Relaxed structures: GaNb on amorphous HfO2

The learned potential PET-MAD made the oxide and the electrode by melting and quenching. DFT then relaxed the atoms toward forces of 0.1 eV/Å.

A periodic stack of oxide and electrode (Ga33Hf42Nb33O84), relaxed in r2SCAN:
192
Lattice="10.5 0 0 0 10.5 0 0 0 26.8559" pbc="T T T"
O 8.901 2.877 0.101
Hf 3.916 5.517 0.103
Hf 5.447 10.413 0.38
O 1.266 1.942 0.785
O 7.008 8.972 0.871
Hf 6.929 6.821 0.964
O 0.157 7.498 1.115
O 0.653 4.44 1.504
O 5.575 5.439 1.497
O 9.052 0.547 1.606
O 3.406 4.016 1.571
O 3.175 6.606 1.656
O 4.596 9.242 1.783
O 1.843 9.57 1.803
Hf 10.361 9.397 1.928
O 6.048 0.865 2.159
O 8.532 6.192 2.199
Hf 1.932 2.95 2.458
Hf 10.495 5.99 2.525
Hf 3.11 8.384 2.777
O 6.51 7.407 2.911
Hf 4.312 5.137 3.045
Hf 6.801 9.382 2.973
O 8.858 8.627 3.17
O 2.922 1.42 3.406
Hf 9.083 1.6 3.43
O 0.284 2.748 3.599
O 1.229 7.283 3.566
Hf 4.918 1.425 3.712
O 0.03 10.47 3.7
O 5.244 3.471 3.756
O 2.547 4.369 4.013
O 4.141 6.898 4.117
O 7.978 3.086 4.164
Hf 8.068 6.812 4.235
O 7.804 0.285 4.302
O 9.634 5.342 4.308
O 5.222 9.975 4.28
O 2.495 9.294 4.613
Hf 1.471 0.663 5.044
O 6.512 5.756 5.125
O 7.275 8.529 5.134
Hf 9.214 9.635 5.397
O 9.91 1.506 5.515
Hf 6.442 3.645 5.549
O 9.758 7.676 5.47
Hf 1.317 7.843 5.494
O 5.786 1.642 5.594
Hf 9.655 3.64 5.556
O 2.454 2.128 5.974
Hf 2.549 4.095 5.992
Hf 4.699 6.622 5.995
Hf 6.234 10.084 6.092
O 0.648 9.704 6.238
O 4.568 4.566 6.324
O 2.646 6.508 6.289
O 0.706 4.322 6.547
O 8.052 3.849 6.653
O 5.091 8.439 6.777
O 8.102 10.012 7.066
Ga 5.713 1.016 8.636
Nb 5.088 8.821 8.807
Ga 3.184 0.279 8.911
Nb 7.652 9.628 9.032
Ga 4.515 2.999 9.247
Ga 10.008 8.179 9.831
Ga 2.099 2.306 9.942
Ga 4.6 6.276 9.915
Ga 7.294 7.049 9.872
Ga 1.006 4.656 10.105
Nb 1.929 7.044 10.209
Nb 0.688 0.059 10.367
Ga 8.421 1.183 10.699
Ga 3.286 9.281 10.912
Ga 8.202 3.749 11.17
Nb 5.652 0.175 11.276
Nb 9.53 6.063 11.337
Ga 5.901 2.75 11.407
Nb 3.503 4.128 11.455
Nb 0.07 2.708 11.605
Nb 5.866 8.152 11.82
Nb 8.336 9.225 11.899
Nb 6.143 5.256 12.079
Nb 1.05 8.455 12.311
Nb 2.298 0.88 12.535
Ga 3.752 6.668 12.575
Nb 1.313 5.702 12.72
Ga 10.165 0.278 12.86
Nb 7.793 1.907 13.448
Ga 7.951 6.927 13.413
Nb 3.84 9.305 13.523
Ga 1.766 3.309 13.554
Nb 9.318 4.418 13.73
Nb 4.875 2.111 13.816
Ga 6.383 10.113 13.879
Ga 10.343 7.099 14.523
Ga 6.588 4.461 14.656
Nb 3.787 4.756 14.709
Nb 5.512 7.222 14.664
Nb 8.815 9.321 14.79
Nb 10.271 1.863 14.865
Nb 2.519 7.194 14.962
Nb 1.317 9.758 14.98
Ga 2.406 2.079 15.583
Nb 4.351 0.22 15.74
Nb 0.759 4.726 15.727
Nb 7.373 0.934 16.083
Nb 8.298 6.171 16.065
Ga 8.704 3.45 16.274
Ga 5.385 2.927 16.518
Ga 6.743 8.53 16.63
Ga 10.018 0.141 16.931
Nb 5.305 5.902 16.99
Nb 3.797 8.338 17.155
Nb 0.136 7.775 17.282
Ga 2.368 6.071 17.436
Ga 3.084 3.661 17.564
Ga 2.008 10.253 17.634
Ga 0.512 2.535 17.685
Ga 5.452 10.468 18.031
Ga 7.263 4.202 18.159
Ga 8.415 9.412 18.248
Nb 9.982 5.227 18.338
Nb 7.853 6.743 18.726
Ga 2.023 7.894 19.335
Ga 4.759 7.673 19.422
O 5.555 1.179 19.666
Hf 4.463 2.891 19.931
O 8.429 10.273 20.149
O 0.252 4.908 20.304
Hf 1.372 3.236 20.639
O 3.112 4.365 20.674
O 7.776 6.722 20.736
O 5.779 8.855 20.667
O 5.141 6.479 20.866
Hf 6.633 0.114 20.983
O 3.065 1.834 20.951
Hf 10.226 10.357 21.027
O 10.469 1.852 21.198
O 5.538 3.778 21.486
Hf 9.428 5.868 21.5
O 1.697 9.957 21.461
O 10.048 8.322 21.76
Hf 4.126 5.327 22.108
Hf 6.469 7.546 22.093
O 7.502 1.473 22.243
O 8.799 4.04 22.185
Hf 1.571 8.057 22.341
Hf 3.213 0.369 22.503
O 5.169 0.41 22.518
Hf 6.997 3.311 22.744
O 1.175 3.436 22.712
O 2.454 6.269 22.651
O 7.264 9.356 22.783
O 9.845 0.181 22.961
O 0.05 6.082 23.2
O 8.154 6.915 23.235
O 3.284 8.914 23.162
Hf 9.984 2.277 23.282
O 5.13 6.871 23.449
O 3.615 4.155 23.713
Hf 9.186 8.762 23.726
Hf 6.696 0.47 24.149
Hf 1.605 4.975 24.096
O 0.733 8.57 24.132
O 5.726 2.366 24.232
O 2.721 1.143 24.285
O 7.237 4.575 24.287
O 8.22 2.148 24.472
O 10.114 3.935 24.615
Hf 8.962 5.752 24.793
Hf 4.17 8.043 24.896
O 8.3 10.048 25.039
Hf 3.921 2.715 25.132
O 5.383 9.704 25.214
O 0.23 1.57 25.319
O 2.746 6.529 25.432
O 9.318 7.631 25.451
O 2.272 3.795 25.801
Hf 7.105 3.434 25.947
O 0.408 5.699 25.872
O 2.607 9.055 25.975
Hf 0.858 7.74 26.062
Hf 1.888 0.445 26.239
O 5.12 3.894 26.273
Hf 9.013 0.848 26.408
O 6.848 1.236 26.362
O 5.22 7.022 26.365
O 7.841 5.382 26.519
Hf 0.317 3.529 26.557
O 3.819 1.144 26.659
O 0.089 9.85 26.694

A periodic stack of oxide and electrode (Ga33Hf42Nb33O84), relaxed in r2SCAN:
192
Lattice="10.5 0 0 0 10.5 0 0 0 26.7272" pbc="T T T"
O 0.132 1.409 0.018
Hf 4.781 3.552 0.25
O 6.067 9.251 0.22
Hf 7.041 0.534 0.428
O 3.98 1.634 0.491
O 8.713 8.451 0.459
O 6.542 2.422 0.856
Hf 1.955 7.837 0.945
O 0.43 6.082 0.955
O 3.28 9.444 1.02
O 3.202 3.88 1.498
O 8.7 0.344 1.633
O 1.703 1.3 1.775
O 8.898 3.613 1.852
O 6.344 7.267 1.913
Hf 10.173 1.81 1.959
O 5.505 4.486 2.022
O 3.578 7.047 1.969
Hf 4.934 8.79 1.97
O 0.799 8.758 2.205
O 6.044 10.494 2.294
Hf 9.364 8.892 2.445
Hf 3.406 1.971 2.454
Hf 10.075 5.224 2.611
O 8.821 6.867 2.718
Hf 6.997 3.326 2.791
Hf 3.678 5.263 2.933
O 0.45 3.349 3.158
O 1.672 5.662 3.391
O 10.367 0.542 3.635
O 5.446 2.095 3.741
O 3.197 0.464 3.77
Hf 6.975 6.981 3.862
O 7.87 8.98 3.897
O 8.056 1.913 3.962
O 7.621 4.891 3.994
O 3.164 3.335 4.083
O 5.338 8.523 4.08
Hf 6.723 0.327 4.22
O 4.985 5.765 4.4
O 10.442 8.431 4.46
Hf 1.494 10.133 4.721
O 10.2 5.486 4.765
Hf 1.237 3.808 4.943
O 2.585 8.326 4.851
Hf 1.208 6.865 5.189
Hf 9.617 1.418 5.385
O 1.427 1.857 5.367
Hf 3.847 1.634 5.482
O 5.37 0.233 5.687
O 8.038 7.012 5.689
O 8.128 0.103 5.797
Hf 4.276 8.891 5.836
O 9.739 3.355 5.902
O 2.359 5.297 5.944
Hf 8.38 4.977 5.979
Hf 9.14 8.792 6.022
O 0.096 10.301 6.201
O 2.941 10.444 6.246
Hf 4.593 5.237 6.359
O 6.505 4.781 6.477
O 4.593 7.187 6.735
O 4.221 3.109 6.775
O 0.254 7.495 6.835
Ga 1.078 8 8.508
Ga 4.84 2.705 8.728
Ga 8.008 3.713 8.716
Ga 8.835 9.647 8.838
Ga 5.966 9.496 8.988
Ga 3.352 8.905 9.202
Ga 10.096 1.843 9.365
Ga 9.134 5.761 9.509
Ga 2.092 2.111 9.607
Nb 7.212 1.417 9.679
Ga 4.515 5.122 9.73
Ga 7.766 7.822 10.447
Ga 1.3 10.282 10.494
Ga 2.462 6.362 10.652
Nb 4.271 0.677 10.781
Nb 10.43 7.855 10.827
Nb 5.115 7.668 11.106
Ga 0.305 4.987 11.172
Ga 6.834 5.365 11.236
Nb 9.122 0.181 11.385
Ga 5.457 3.13 11.436
Ga 6.593 9.861 11.431
Nb 8.629 3.203 11.472
Nb 2.61 3.531 11.952
Nb 2.799 8.636 12.113
Ga 0.548 1.94 12.22
Nb 4.362 5.368 12.56
Ga 6.708 1.425 12.755
Nb 8.931 6.487 12.757
Ga 2.738 0.716 13.033
Nb 1.355 6.528 13.242
Nb 0.394 9.652 13.208
Nb 4.976 9.77 13.501
Ga 6.252 6.943 13.646
Nb 7.076 3.989 13.805
Nb 10.297 4.199 13.777
Nb 9.124 1.562 13.951
Nb 4.467 2.633 14.021
Nb 7.971 9.028 13.951
Ga 3.76 7.342 14.255
Ga 2.558 4.532 14.535
Nb 1.448 1.968 15.017
Nb 10.149 7.522 15.222
Nb 2.191 9.228 15.241
Nb 6.922 0.603 15.365
Nb 7.985 6.06 15.488
Nb 5.102 5.366 15.73
Ga 4.185 0.579 15.776
Nb 5.466 8.396 15.963
Nb 9.054 3.036 16.081
Nb 10.205 0.203 16.238
Ga 6.078 2.913 16.416
Nb 0.554 4.913 16.41
Nb 2.643 6.57 16.59
Nb 3.263 3.354 16.719
Nb 8.252 8.896 16.918
Ga 0.628 8.42 17.627
Nb 2.43 10.408 17.622
Ga 0.855 2.228 17.774
Ga 6.567 6.706 17.832
Ga 8.121 1.097 17.853
Ga 9.278 6.442 17.936
Nb 5.909 9.973 18.139
Ga 4.537 1.695 18.295
Ga 4.272 5.814 18.635
Ga 1.313 5.942 18.816
O 8.411 2.128 19.559
O 0.866 2.766 19.865
Hf 7.569 5.199 20.063
O 6.137 9.975 20.197
O 4.363 2.216 20.262
Hf 6.644 1.531 20.434
O 4.091 5.22 20.528
Hf 2.344 1.526 20.584
O 6.46 3.645 20.678
O 1.347 5.976 20.728
O 4.062 7.94 20.855
O 9.281 4.57 21.038
O 0.279 0.583 21.101
Hf 9.795 2.445 21.09
O 6.959 6.581 21.165
O 2.927 10.426 21.54
O 9.337 7.703 21.587
Hf 4.722 9.651 21.553
Hf 4.653 3.683 21.733
Hf 3.007 6.631 21.765
O 8.137 1.509 22.034
Hf 10.296 6.028 22.088
O 5.604 1.101 22.238
O 2.841 2.748 22.206
Hf 10.334 9.459 22.159
O 1.321 8.056 22.441
Hf 7.497 7.583 22.838
O 0.214 2.725 22.981
O 3.598 5.004 23.009
O 5.801 8.919 23.098
O 8.571 9.387 23.208
O 8.646 5.866 23.388
O 6.003 3.404 23.503
O 1.043 5.429 23.579
Hf 6.931 1.588 23.691
O 6.095 6.143 23.698
O 3.538 7.518 23.675
Hf 2.033 3.586 23.893
O 0.333 10.147 24.015
O 8.326 2.948 24.529
Hf 7.395 4.737 24.503
Hf 1.829 8.444 24.454
Hf 4.372 5.917 24.747
O 10.345 7.572 24.668
O 1.886 1.825 24.947
Hf 10.152 1.976 24.865
O 7.439 8.143 24.988
Hf 5.17 9.193 25.019
O 3.279 9.841 25.037
O 5.965 0.592 25.202
Hf 9.258 9.19 25.238
O 0.328 3.846 25.425
O 3.521 4.144 25.419
O 8.498 0.594 25.465
Hf 0.103 5.796 25.671
O 2.101 6.85 25.805
O 5.979 4.995 26.023
O 5.036 7.375 25.994
O 8.511 5.744 26.059
O 1.066 9.278 26.309
Hf 2.164 0.586 26.535
Hf 7.095 7.133 26.722

A periodic stack of oxide and electrode (Ga33Hf42Nb33O84), relaxed in r2SCAN:
192
Lattice="10.5 0 0 0 10.5 0 0 0 26.7261" pbc="T T T"
Hf 2.799 10.143 0.043
O 0.909 0.614 0.212
Hf 1.028 4.561 0.304
O 6.011 0.678 0.391
Hf 6.524 9.274 0.676
O 10.098 6.359 0.829
O 7.394 5.319 1.14
O 8.066 2.138 1.22
O 10.159 3.493 1.318
O 1.997 6.143 1.371
O 4.6 6.15 1.429
O 2.795 8.613 1.428
O 7.696 7.787 1.475
Hf 10.042 1.167 1.633
O 2.633 3.682 1.644
O 4.904 2.674 1.663
O 3.374 0.506 1.787
Hf 0.738 7.822 1.862
O 10.192 9.611 2.046
O 5.327 8.653 2.228
Hf 6.304 1.388 2.34
Hf 8.376 4.016 2.252
O 7.442 10.194 2.401
Hf 6.248 6.775 2.568
O 1.063 1.724 2.832
Hf 3.265 5.385 2.953
Hf 3.183 2.09 3.119
Hf 3.639 9.407 3.207
O 7.306 2.71 3.516
O 10.049 7.497 3.49
O 6.932 5.169 3.619
O 2.095 8.017 3.555
O 9.357 0.942 3.689
Hf 8.789 9.273 3.681
O 4.957 0.854 3.79
O 4.196 3.798 3.86
O 9.462 4.587 3.854
O 4.604 6.489 4.061
O 1.687 5.465 4.226
O 7.515 7.709 4.166
O 2.539 0.266 4.27
Hf 0.693 0.917 4.701
O 4.69 9.03 5.025
O 2.042 2.699 5.09
Hf 8.209 5.968 5.08
O 0.021 9.471 5.133
Hf 8.119 2.045 5.246
Hf 5.784 4.196 5.25
Hf 0.969 7.562 5.152
O 7.476 0.069 5.298
Hf 0.456 4.273 5.259
O 10.091 2.351 5.74
O 6.087 2.258 5.802
O 7.843 4.048 5.837
Hf 5.506 0.266 5.863
O 10.104 6.142 5.911
Hf 4.596 7.281 6.01
O 6.359 6.096 6.052
O 2.635 7.352 6.225
O 4.282 4.45 6.549
O 3.853 1.2 6.818
Hf 2.99 3.065 6.918
O 1.349 4.344 7.083
Ga 5.482 8.822 8.32
Ga 6.726 0.79 8.691
Nb 3.907 0.616 8.78
Ga 0.818 4.673 8.857
Ga 5.425 6.438 9.28
Ga 1.476 9.965 9.33
Ga 1.553 2.088 9.393
Ga 7.5 3.237 9.392
Ga 8.057 9.204 9.888
Ga 4.046 3.111 9.955
Ga 8.34 5.557 9.989
Ga 8.839 1.087 10.16
Ga 3.187 5.588 10.289
Ga 5.429 9.633 10.778
Ga 2.86 8.734 11.151
Nb 5.978 1.78 11.316
Nb 1.249 4.05 11.295
Nb 6.118 4.681 11.321
Nb 2.904 0.977 11.472
Nb 0.104 9.23 11.502
Ga 10.014 6.399 11.737
Nb 7.335 7.466 11.767
Nb 0.203 1.536 11.911
Ga 8.596 3.309 11.982
Ga 4.626 6.785 12.02
Nb 3.756 3.846 12.683
Nb 7.89 0.111 12.842
Nb 2.008 6.803 12.79
Nb 4.796 9.102 13.315
Ga 4.358 1.329 13.587
Nb 2.068 9.749 13.578
Nb 6.346 3.215 13.72
Nb 0.224 4.506 13.732
Nb 8.084 5.544 13.811
Nb 9.738 8.083 13.826
Ga 10.257 0.264 14.197
Nb 1.768 2.155 14.15
Ga 7.126 8.322 14.325
Nb 5.369 6.016 14.51
Nb 8.824 2.434 14.552
Ga 2.675 5.076 14.842
Nb 6.417 0.657 15.158
Ga 3.194 7.799 15.188
Ga 3.792 10.494 15.725
Nb 4.152 3.005 15.847
Nb 0.651 6.975 15.855
Nb 8.68 9.892 16.068
Ga 9.519 4.495 16.244
Nb 6.686 4.029 16.344
Nb 8.295 6.907 16.361
Nb 1.146 9.767 16.393
Nb 0.384 1.912 16.532
Nb 5.581 8.467 16.477
Nb 3.929 5.919 17.105
Ga 8.134 1.816 17.215
Ga 1.907 4.034 17.292
Nb 5.678 0.854 17.633
Ga 2.861 0.987 17.934
Ga 9.957 8.219 18.009
Nb 3.474 8.65 17.973
Ga 6.361 6.267 18.102
Ga 4.812 3.491 18.344
Ga 1.678 6.519 18.295
Ga 7.527 9.011 18.364
Nb 10.173 0.311 18.544
Ga 9.909 3 18.888
O 4.377 4.307 20.003
O 3.831 8.312 20.022
O 0.941 6.817 20.076
O 9.519 4.37 20.258
O 6.514 6.394 20.261
O 0.708 0 20.45
O 1.573 3.143 20.644
Hf 4.431 6.369 20.66
O 6.591 2.837 20.914
Hf 0.999 4.971 20.98
Hf 7.622 4.71 21.118
Hf 0.51 8.552 21.093
Hf 7.378 8.152 21.364
O 6.297 10.117 21.351
Hf 0.488 1.664 21.462
O 9.135 8.983 21.568
Hf 4.179 9.634 21.562
O 3.894 1.236 21.744
Hf 4.613 3.241 21.716
O 9.095 1.602 21.924
O 2.861 5.574 21.867
O 8.423 6.431 22.021
O 5.024 7.744 22.148
Hf 7.163 1.282 22.183
O 5.673 4.939 22.245
O 2.161 9.142 22.267
O 0.445 7.263 22.825
O 0.544 4.589 22.854
O 8.13 4.154 22.976
O 1.463 1.649 23.235
O 5.805 2.422 23.293
O 7.114 8.464 23.35
O 3.496 3.447 23.547
O 4.523 9.922 23.576
Hf 9.543 5.795 23.691
Hf 3.485 1.218 23.822
Hf 2.377 5.143 23.965
O 7.468 0.607 24.126
Hf 6.427 4.456 24.178
Hf 1.29 8.521 24.223
Hf 5.316 8.022 24.252
O 10.308 10.026 24.26
O 2.988 7.141 24.444
Hf 8.456 9.331 24.631
O 5.42 6.089 24.696
O 2.256 10.337 24.779
O 9.471 7.538 24.955
Hf 0.536 1.417 25.08
O 8.091 5.306 25.136
O 0.689 5.44 25.163
O 9.311 2.203 25.486
O 1.642 2.99 25.831
O 5.997 3.264 25.819
O 6.974 8.12 25.753
O 3.821 1.413 25.85
Hf 7.445 1.633 25.931
O 3.187 5.014 25.994
O 4.49 8.717 26.178
O 1.554 8.284 26.259
O 8.303 10.239 26.447
Hf 8.372 6.652 26.62
Hf 4.03 3.195 26.689
Hf 3.323 7.023 26.669

A periodic stack of oxide and electrode (Ga33Hf42Nb33O84), relaxed in r2SCAN:
192
Lattice="10.5 0 0 0 10.5 0 0 0 26.4838" pbc="T T T"
O 4.563 0.112 0.229
Hf 5.62 4.162 0.215
Hf 3.118 1.688 0.317
Hf 3.477 6.778 0.438
Hf 7.397 6.905 0.476
O 1.211 1.109 0.655
O 9.3 5.86 0.936
O 7.136 10.131 0.925
O 5.504 7.573 1.044
O 9.112 2.644 1.064
O 1.75 6.024 1.355
O 0.668 9.132 1.431
Hf 7.333 1.662 1.703
O 7.008 5.138 1.675
O 4.303 5.221 1.664
O 3.222 8.423 1.662
Hf 9.147 9.346 1.779
Hf 5.129 9.464 1.791
O 3.009 2.878 1.988
O 5.572 2.893 1.996
Hf 9.162 4.341 2.2
O 7.886 7.837 2.33
O 3.393 0.319 2.604
Hf 2.361 4.74 2.716
O 8.72 0.494 2.83
O 0.508 3.619 2.809
Hf 1.942 9.428 2.987
O 5.993 0.629 3.134
O 7.804 3.167 3.232
Hf 5.75 4.865 3.266
Hf 4.343 1.961 3.481
O 9.921 8.746 3.676
O 5.005 8.874 3.765
O 9.115 5.447 3.928
O 0.965 0.437 4.004
O 3.887 5.482 4.105
Hf 8.318 7.36 4.237
Hf 0.922 2.381 4.353
O 1.389 5.463 4.422
O 6.346 6.462 4.363
O 2.869 3.1 4.481
O 5.681 3.382 4.63
O 2.378 8.29 4.681
Hf 9.292 10.482 4.842
Hf 4.406 7.343 4.942
O 9.551 2.058 4.95
O 7.717 9.1 4.998
Hf 5.938 10.139 5.145
Hf 7.623 2.852 5.234
O 4.452 1.021 5.356
O 7.438 0.942 5.691
Hf 10.155 5.142 5.733
O 9.645 7.114 5.849
Hf 2.703 4.714 5.908
O 0.94 3.536 6.074
Hf 0.939 8.082 6.173
O 8.458 4.236 6.333
O 5.336 8.555 6.283
O 10.422 9.741 6.325
O 3.729 6.44 6.608
O 1.19 6.026 6.886
Ga 4.239 1.603 7.251
Nb 4.844 8.046 8.222
Ga 3.917 3.879 8.47
Nb 2.466 6.317 8.516
Ga 2.306 8.97 8.555
Ga 8.298 4.012 8.831
Ga 10.493 9.939 8.992
Ga 6.257 2.111 9.141
Ga 7.092 9.998 9.138
Ga 2.428 2.074 9.373
Ga 0.316 3.403 9.435
Nb 4.445 10.475 9.353
Ga 7.379 6.254 9.56
Ga 4.779 5.78 9.925
Nb 8.969 1.547 9.978
Ga 10.13 5.814 10.092
Nb 2.304 4.732 10.79
Nb 3.508 7.966 10.832
Nb 8.892 8.886 10.793
Nb 1.858 10.476 10.87
Nb 0.861 7.962 11
Nb 6.218 8.195 11.025
Ga 6.937 3.716 11.167
Nb 4.365 2.65 11.361
Nb 6.995 0.826 11.612
Ga 1.433 2.336 11.993
Nb 9.532 3.535 11.975
Ga 4.353 10.226 11.983
Nb 8.162 6.219 12.342
Nb 5.061 5.325 12.537
Ga 0.402 5.769 12.63
Nb 10.039 0.347 12.673
Ga 2.768 6.446 12.912
Ga 7.682 9.148 13.233
Ga 10.029 8.092 13.467
Nb 2.222 8.921 13.505
Nb 5.192 7.966 13.682
Nb 7.475 3.299 13.819
Nb 2.779 0.99 13.88
Nb 5.683 0.695 14.028
Nb 1.966 4.089 14.041
Ga 4.514 3.1 14.125
Nb 10.42 2.438 14.53
Ga 6.773 5.837 14.667
Nb 9.45 5.226 14.751
Nb 8.27 0.803 15.023
Nb 4.01 5.656 15.184
Nb 1.23 6.834 15.382
Nb 0.417 9.967 15.384
Nb 8.403 7.845 15.63
Nb 3.517 9.07 15.709
Ga 6.287 9.476 16.136
Nb 4.658 1.143 16.303
Ga 2.012 1.789 16.26
Nb 6.133 3.568 16.262
Ga 8.756 3.403 16.667
Nb 0.947 4.34 16.669
Ga 5.813 7.01 16.667
Ga 3.562 3.649 16.941
Ga 10.222 1.481 17.207
Ga 9.529 6.118 17.382
Ga 8.775 9.864 17.403
Ga 7.199 1.383 17.556
Ga 3.109 6.393 17.579
Ga 0.581 8.255 17.597
Ga 6.28 4.13 18.782
O 0.573 8.694 19.498
O 1.085 2.232 20.039
Hf 0.751 0.266 20.125
O 5.817 5.47 20.168
O 1.675 5.664 20.318
Hf 3.806 5.998 20.279
Hf 7.241 1.181 20.384
O 7.197 3.303 20.364
O 5.192 1.136 20.55
Hf 0.068 6.932 20.557
O 4.014 7.906 20.649
O 9.206 0.677 20.668
O 3.456 3.949 20.834
O 8.516 7.196 20.935
O 6.622 9.62 20.857
O 2.7 0.197 20.965
Hf 1.338 3.783 21.233
Hf 7.626 5.156 21.343
O 9.774 5.024 21.359
Hf 4.492 9.665 21.393
Hf 4.349 2.451 21.801
O 0.509 10.373 22.075
O 0.847 7.539 22.181
Hf 7.451 8.404 22.156
O 7.413 1.486 22.427
O 10.42 2.738 22.476
O 6.751 6.507 22.651
Hf 9.446 1.012 22.766
O 2.557 2.521 22.784
O 4.331 0.653 23.028
Hf 2.132 0.483 23.095
O 7.844 4.141 23.083
O 1.42 4.817 23.129
O 3.805 6.106 23.089
O 5.531 8.703 23.054
O 2.994 9.087 23.114
O 5.217 3.414 23.282
O 8.537 9.573 23.425
Hf 9.815 4.459 23.535
Hf 2.17 7.247 23.589
Hf 6.854 2.44 24.148
O 9.728 6.357 24.196
Hf 5.479 6.675 24.222
O 0.424 0.7 24.393
Hf 2.98 4.165 24.415
O 8.852 2.107 24.528
O 6.391 0.459 24.729
Hf 4.609 9.836 24.662
O 2.712 0.14 25.15
O 3.973 7.904 25.206
O 1.118 8.111 25.229
O 2.059 5.867 25.312
O 6.659 8.157 25.271
Hf 7.875 9.742 25.362
O 1.86 2.905 25.546
O 10.227 4.251 25.526
O 4.392 5.369 25.523
O 6.776 5.542 25.565
O 4.304 2.909 25.723
Hf 0.086 6.351 25.928
Hf 10.358 2.264 25.966
Hf 0.893 9.921 25.99
O 6.877 2.646 26.26
O 9.471 0.117 26.397
O 8.987 8.151 26.403
